Relaxed surfaces of Rb7Al6Si6 (Fmmm)

Miller indices refer to the conventional cell with roughly a = 5.9 Å, b = 17.8 Å, c = 28.2 Å. A slab's termination, or an adsorbate's site, needn't be the most stable one. Unless it was free, the lattice is the bulk crystal's, which may come from another functional.

A (001) slab (12 Al, 14 Rb and 12 Si atoms), relaxed in PBEsol:
38
Lattice="9.3395 0 0 3.713 11.1769 0 0 0 30.5378" pbc="T T F"
Rb 0.015 0.025 7.919
Rb 6.548 0.922 12.057
Rb 10.26 2.773 12.081
Rb 4.656 4.654 12.09
Rb 8.392 6.527 12.095
Rb 2.793 8.405 12.062
Rb 6.509 10.254 12.062
Si 3.736 1.861 13.761
Si 7.459 3.727 13.761
Si 11.197 5.595 13.754
Si 5.588 7.454 13.764
Si 9.321 9.316 13.765
Si 3.711 11.173 13.784
Al 4.672 0.001 15.265
Al 1.869 0.93 15.273
Al 8.398 1.864 15.265
Al 5.596 2.793 15.273
Al 2.795 3.728 15.256
Al 9.331 4.658 15.262
Al 6.524 5.588 15.266
Al 3.721 6.519 15.272
Al 10.259 7.452 15.266
Al 7.457 8.383 15.272
Al 4.65 9.313 15.276
Al 11.186 10.244 15.282
Si 6.532 0.933 16.776
Si 0.93 2.798 16.754
Si 4.66 4.656 16.773
Si 8.393 6.517 16.774
Si 2.783 8.376 16.784
Si 6.522 10.244 16.777
Rb 5.589 7.444 18.443
Rb 9.324 9.318 18.447
Rb 0.008 0.021 18.457
Rb 3.72 1.872 18.481
Rb 7.472 3.717 18.476
Rb 1.849 5.566 18.476
Rb 10.252 2.77 22.618

A (131) slab (30 Al, 35 Rb and 30 Si atoms), relaxed in PBEsol:
95
Lattice="12.5132 0 0 2.0784 14.7856 0 0 0 35.387" pbc="T T F"
Rb 2.101 5.334 7.68
Rb 6.268 5.341 7.676
Rb 10.443 5.343 7.673
Si 2.098 9.24 8.528
Si 6.27 9.234 8.522
Si 10.443 9.235 8.524
Al 4.182 7.989 8.669
Al 8.357 7.986 8.665
Al 12.529 7.984 8.667
Si 4.183 5.996 10.246
Si 8.357 5.993 10.243
Si 12.528 5.991 10.246
Al 2.098 7.554 10.487
Al 6.271 7.553 10.485
Al 10.442 7.551 10.484
Rb 4.188 10.896 10.715
Rb 8.353 10.886 10.7
Rb 12.528 10.873 10.712
Rb 6.272 4.138 12.143
Rb 2.098 4.115 12.153
Rb 10.442 4.13 12.154
Al 4.185 7.314 12.513
Al 8.356 7.312 12.512
Al 12.527 7.312 12.514
Si 2.098 8.83 12.685
Si 6.274 8.828 12.682
Si 10.44 8.828 12.681
Rb 6.578 14.591 14.266
Si 4.187 5.612 14.406
Si 8.354 5.612 14.408
Si 12.525 5.611 14.409
Al 2.098 7.116 14.602
Al 6.27 7.119 14.604
Al 10.44 7.118 14.603
Rb 4.203 10.281 14.916
Rb 8.358 10.298 14.93
Rb 12.512 10.293 14.913
Rb 2.26 14.293 16.173
Rb 2.114 3.733 16.333
Rb 6.265 3.726 16.337
Rb 10.433 3.738 16.324
Al 4.184 6.895 16.648
Al 8.353 6.898 16.649
Al 12.524 6.9 16.646
Si 2.097 8.405 16.821
Si 6.269 8.403 16.83
Si 10.438 8.406 16.827
Rb 10.435 14.197 17.693
Si 4.181 5.204 18.566
Si 8.353 5.203 18.56
Si 12.522 5.206 18.557
Al 2.094 6.714 18.739
Al 6.267 6.709 18.741
Al 10.438 6.711 18.738
Rb 4.163 9.876 19.054
Rb 8.359 9.871 19.063
Rb 12.526 9.883 19.05
Rb 6.097 14.102 19.214
Rb 2.075 3.328 20.471
Rb 6.279 3.316 20.474
Rb 10.433 3.311 20.457
Al 4.179 6.493 20.785
Al 8.351 6.491 20.784
Al 12.521 6.49 20.783
Si 2.091 7.997 20.981
Si 6.266 7.998 20.978
Si 10.437 7.997 20.979
Rb 14.292 13.803 21.121
Si 4.18 4.779 22.702
Si 8.352 4.781 22.706
Si 12.517 4.781 22.705
Al 2.093 6.295 22.874
Al 6.264 6.297 22.873
Al 10.435 6.297 22.875
Rb 4.18 9.494 23.234
Rb 8.349 9.479 23.233
Rb 12.519 9.471 23.244
Rb 2.089 2.713 24.672
Rb 6.263 2.736 24.675
Rb 10.439 2.723 24.687
Al 4.18 6.055 24.9
Al 8.349 6.058 24.903
Al 12.52 6.056 24.902
Si 2.095 7.613 25.141
Si 6.263 7.618 25.141
Si 10.434 7.616 25.144
Al 2.096 5.62 26.718
Al 6.262 5.625 26.72
Al 10.434 5.622 26.722
Si 4.18 4.369 26.859
Si 8.348 4.374 26.863
Si 12.521 4.375 26.865
Rb 4.177 8.274 27.707
Rb 8.348 8.266 27.714
Rb 12.523 8.268 27.711

A (001) slab (6 Al, 7 Rb and 6 Si atoms), relaxed in PBEsol with the first 12 atoms held:
19
Lattice="5.8888 0 0 -2.9444 8.8632 0 0 0 26.4166" pbc="T T F"
Al 1.472 1.476 11.148
Al 4.417 1.476 11.148
Al -1.472 4.432 11.148
Al 1.472 4.432 11.148
Al -1.472 7.387 11.148
Al 1.472 7.387 11.148
Si 0 0 12.652
Si 2.944 2.955 12.651
Si 0 5.908 12.651
Rb 2.944 0 14.345
Rb 0 2.957 14.344
Rb 2.944 5.906 14.344
Rb 0 0 8.031
Rb 2.944 2.955 8.034
Rb 0 5.908 8.034
Si 2.944 0 9.641
Si 0 2.954 9.642
Si 2.944 5.909 9.642
Rb 0 0 18.632

A (133) slab (18 Al, 21 Rb and 18 Si atoms), relaxed in PBEsol with the first 19 atoms held:
57
Lattice="12.5132 0 0 -6.2779 15.9188 0 0 0 26.6712" pbc="T T F"
Si -0.028 8.626 11.786
Si 4.142 8.626 11.786
Si 8.314 8.625 11.785
Al -2.114 10.009 12.376
Al 2.057 10.009 12.377
Al 6.229 10.008 12.377
Rb -2.105 6.25 13.04
Rb 6.235 6.249 13.038
Rb 2.063 6.251 13.037
Rb 4.157 1.639 13.336
Rb -4.199 12.949 13.634
Rb -0.027 12.947 13.634
Rb 4.141 12.948 13.631
Al -0.021 9.189 14.294
Al 4.15 9.189 14.295
Al 8.32 9.189 14.294
Si -2.107 10.571 14.886
Si 2.064 10.572 14.885
Si 6.235 10.572 14.886
Si 4.144 10.39 7.949
Si 8.317 10.387 7.95
Si -0.032 10.385 7.952
Al -2.116 11.399 8.716
Al 2.054 11.389 8.713
Al 6.234 11.391 8.715
Rb -2.116 7.893 9.034
Rb 2.059 7.896 9.031
Rb 6.229 7.884 9.031
Rb 4.15 14.207 9.199
Rb -0.037 14.25 9.258
Rb -4.199 14.269 9.366
Al -4.198 10.823 10.497
Al -0.027 10.828 10.498
Al 4.141 10.825 10.495
Si -2.112 12.281 11.09
Si 2.059 12.289 11.082
Si 6.225 12.278 11.086
Rb 8.484 1.573 12.127
Rb -0.17 1.706 14.544
Si -0.023 6.908 15.59
Si 4.148 6.916 15.581
Si 8.324 6.92 15.585
Al -2.105 8.372 16.176
Al 2.063 8.37 16.173
Al 6.234 8.374 16.175
Rb 6.235 4.928 17.305
Rb 2.073 4.948 17.414
Rb 10.399 4.991 17.473
Rb -4.193 11.314 17.641
Rb -0.023 11.301 17.64
Rb 4.152 11.304 17.637
Al -0.018 7.809 17.958
Al 4.152 7.799 17.955
Al 8.315 7.806 17.957
Si -2.109 8.808 18.722
Si 2.068 8.812 18.719
Si 6.232 8.81 18.722

A (135) slab (24 Al, 28 Rb and 24 Si atoms), relaxed in PBEsol with the first 19 atoms held:
76
Lattice="12.5132 0 0 -2.121 17.9722 0 0 0 29.5362" pbc="T T F"
Al 0.007 4.751 13.918
Al 4.178 4.751 13.919
Al 8.35 4.751 13.919
Rb 0 8.565 14.076
Rb 4.173 8.563 14.076
Rb 8.34 8.565 14.073
Si 0.014 2.316 14.745
Si 4.185 2.317 14.745
Si 8.356 2.315 14.744
Si 2.093 5.975 14.791
Si 6.263 5.976 14.791
Si 10.435 5.976 14.792
Rb 2.078 13.132 14.768
Rb -0.016 17.701 15.46
Rb 4.157 17.699 15.461
Rb 8.33 17.699 15.463
Al 2.1 3.541 15.617
Al 6.271 3.541 15.618
Al 10.441 3.541 15.617
Si 0.011 7.32 7.979
Si 4.178 7.326 7.982
Si 8.345 7.32 7.978
Rb 2.094 4.662 8.494
Rb 6.262 4.665 8.493
Rb 10.435 4.656 8.494
Al 2.093 8.142 8.948
Al 6.263 8.144 8.947
Al 10.434 8.126 8.944
Rb 0 10.804 10.116
Rb 8.362 10.811 10.122
Rb 4.177 10.813 10.212
Al 0.007 7.167 10.554
Al 4.178 7.176 10.557
Al 8.348 7.168 10.553
Si 0.011 4.734 11.342
Si 4.178 4.738 11.341
Si 8.348 4.733 11.342
Si 10.433 8.456 11.448
Si 2.089 8.466 11.455
Si 6.266 8.468 11.454
Rb 2.093 2.166 12.076
Rb 6.265 2.184 12.083
Rb 10.444 2.167 12.077
Al 2.092 5.981 12.233
Al 6.264 5.981 12.232
Al 10.435 5.979 12.231
Rb 10.601 14.599 12.35
Rb 6.714 13.134 14.738
Rb 10.592 11.698 17.145
Al 0.015 2.314 17.306
Al 4.187 2.311 17.304
Al 8.359 2.31 17.303
Rb 0.007 6.124 17.46
Rb 4.184 6.107 17.453
Rb 8.358 6.127 17.459
Si -2.102 17.809 18.089
Si 2.066 17.799 18.081
Si 6.243 17.797 18.081
Si 2.102 3.56 18.194
Si 6.274 3.554 18.195
Si 10.439 3.558 18.194
Al 2.103 1.125 18.983
Al 6.275 1.117 18.979
Al 10.445 1.124 18.983
Rb 4.154 15.453 19.322
Rb -0.023 15.461 19.422
Rb 8.338 15.454 19.41
Al 8.36 0.148 20.588
Al 0.018 0.167 20.593
Al 4.19 0.151 20.588
Rb 0.016 3.636 21.042
Rb 4.19 3.628 21.043
Rb 8.358 3.629 21.043
Si 2.108 0.973 21.558
Si 6.275 0.966 21.554
Si 10.441 0.972 21.558

A (121) slab (30 Al, 35 Rb and 30 Si atoms), relaxed in PBEsol:
95
Lattice="14.931 0 0 -2.3225 21.1552 0 0 0 29.0503" pbc="T T F"
Rb 2.882 19.809 7.581
Rb 4.673 2.9 8.514
Si 6.255 19.826 8.621
Rb 4.371 7.269 9.033
Si 4.844 13.708 8.985
Al 7.507 0.914 9.124
Al 6.098 11.644 9.322
Rb 8.847 13.914 9.325
Si 8.481 3.182 9.373
Si 4.704 17.987 9.495
Al 7.056 5.156 9.832
Al 5.833 15.813 9.847
Si 7.966 7.428 10.193
Rb 2.853 11.163 10.284
Rb 8.499 18.283 10.474
Al 6.473 9.37 10.613
Si 5.587 0.535 10.75
Rb 2.536 15.315 10.9
Al 5.178 20.015 10.87
Rb 10.374 1.134 11.292
Al 6.855 2.72 11.311
Si 5.077 4.647 11.345
Si 7.628 11.557 11.322
Al 5.833 13.411 11.386
Rb 9.809 5.156 12.007
Al 6.273 6.841 12.034
Si 7.079 15.589 11.986
Rb 1.76 19.049 12.024
Si 4.5 8.761 12.119
Al 5.339 17.531 12.155
Rb 12.497 15.433 12.688
Rb 3.414 1.995 12.819
Rb 9.267 9.176 12.923
Al 5.704 10.919 12.916
Al 6.852 0.367 13.049
Si 3.957 12.829 13.029
Si 6.461 19.726 12.972
Rb 2.821 6.042 13.376
Rb 12.045 19.962 13.436
Si 8.073 2.534 13.581
Al 6.269 4.373 13.647
Al 5.22 14.961 13.739
Si 3.512 16.862 13.822
Rb 8.628 13.234 14.003
Si 7.478 6.586 14.278
Rb 2.241 10.14 14.304
Al 5.635 8.408 14.404
Rb 13.77 3.151 14.525
Al 4.651 19.049 14.647
Rb 8.045 17.317 14.746
Si 2.808 20.871 14.772
Rb 1.658 14.223 15.047
Si 6.774 10.595 15.229
Al 5.066 12.496 15.311
Al 6.34 1.929 15.404
Si 4.535 3.767 15.47
Rb 13.172 7.495 15.614
Rb 9.788 0.259 15.674
Al 5.756 5.934 16.002
Si 6.329 14.628 16.021
Si 3.825 7.731 16.078
Al 4.582 16.538 16.134
Rb 1.019 18.281 16.127
Rb 9.195 4.307 16.231
Rb 12.72 12.024 16.362
Al 4.947 9.926 16.895
Si 5.786 18.696 16.932
Rb 2.8 1.145 17.044
Rb 8.526 8.408 17.027
Al 4.013 20.616 17.016
Si 3.207 11.868 17.064
Si 7.531 1.654 17.705
Al 5.753 3.582 17.739
Al 4.453 14.046 17.664
Si 2.658 15.9 17.729
Rb 2.234 5.167 17.759
Rb 7.75 12.142 18.15
Al 5.108 7.442 18.18
Si 7.021 5.767 18.3
Al 3.813 18.087 18.437
Rb 1.787 9.174 18.577
Rb 7.432 16.294 18.767
Si 2.32 20.029 18.857
Al 5.552 1.146 19.218
Al 4.453 11.644 19.204
Si 5.582 9.47 19.555
Si 4.127 3.12 19.677
Rb 1.439 13.543 19.725
Al 4.188 15.813 19.728
Al 5.101 5.388 19.926
Rb 5.915 20.188 20.017
Si 5.442 13.749 20.065
Si 4.031 7.631 20.429
Rb 7.935 3.402 20.536
Rb 7.404 7.648 21.469

A (011) slab (18 Al, 21 Rb and 18 Si atoms), relaxed in PBEsol:
57
Lattice="5.8888 0 0 0 17.112 0 0 0 37.0864" pbc="T T F"
Rb 2.944 3.747 6.923
Rb 2.944 9.315 8.18
Si 0 4.257 8.455
Al 1.4 6.102 9.217
Al 4.489 6.102 9.217
Si 0 8.206 9.274
Rb 0 0.951 9.559
Rb 0 11.356 10.638
Si 2.944 5.832 11.185
Al 1.46 7.945 11.417
Al 4.429 7.945 11.417
Si 2.944 10.02 11.617
Rb 0 4.398 12.137
Rb 2.944 13.149 13.049
Si 0 7.598 13.486
Al 1.475 9.696 13.738
Al 4.414 9.696 13.738
Si 0 11.774 14.025
Rb 2.944 6.244 14.498
Rb 0 14.865 15.477
Si 2.944 9.363 15.819
Al 1.467 11.434 16.125
Al 4.422 11.434 16.125
Si 2.944 13.507 16.449
Rb 0 7.994 16.836
Rb 2.944 16.592 17.89
Si 0 11.081 18.217
Rb 2.944 4.591 18.543
Al 1.48 13.147 18.543
Al 4.409 13.147 18.543
Si 0 15.212 18.869
Rb 2.944 9.702 19.196
Rb 0 1.187 20.25
Si 2.944 12.786 20.638
Al 1.467 14.859 20.961
Al 4.422 14.859 20.961
Si 2.944 16.93 21.268
Rb 0 11.429 21.61
Rb 2.944 2.937 22.588
Si 0 14.519 23.062
Al 1.475 16.597 23.349
Al 4.414 16.597 23.349
Si 0 1.584 23.6
Rb 2.944 13.144 24.038
Rb 0 4.783 24.95
Si 2.944 16.273 25.469
Al 1.46 1.237 25.67
Al 4.429 1.237 25.67
Si 2.944 3.35 25.902
Rb 0 14.938 26.448
Rb 0 8.231 27.527
Si 0 0.976 27.813
Al 1.4 3.079 27.869
Al 4.489 3.079 27.869
Si 0 4.925 28.632
Rb 2.944 16.978 28.907
Rb 2.944 5.434 30.163
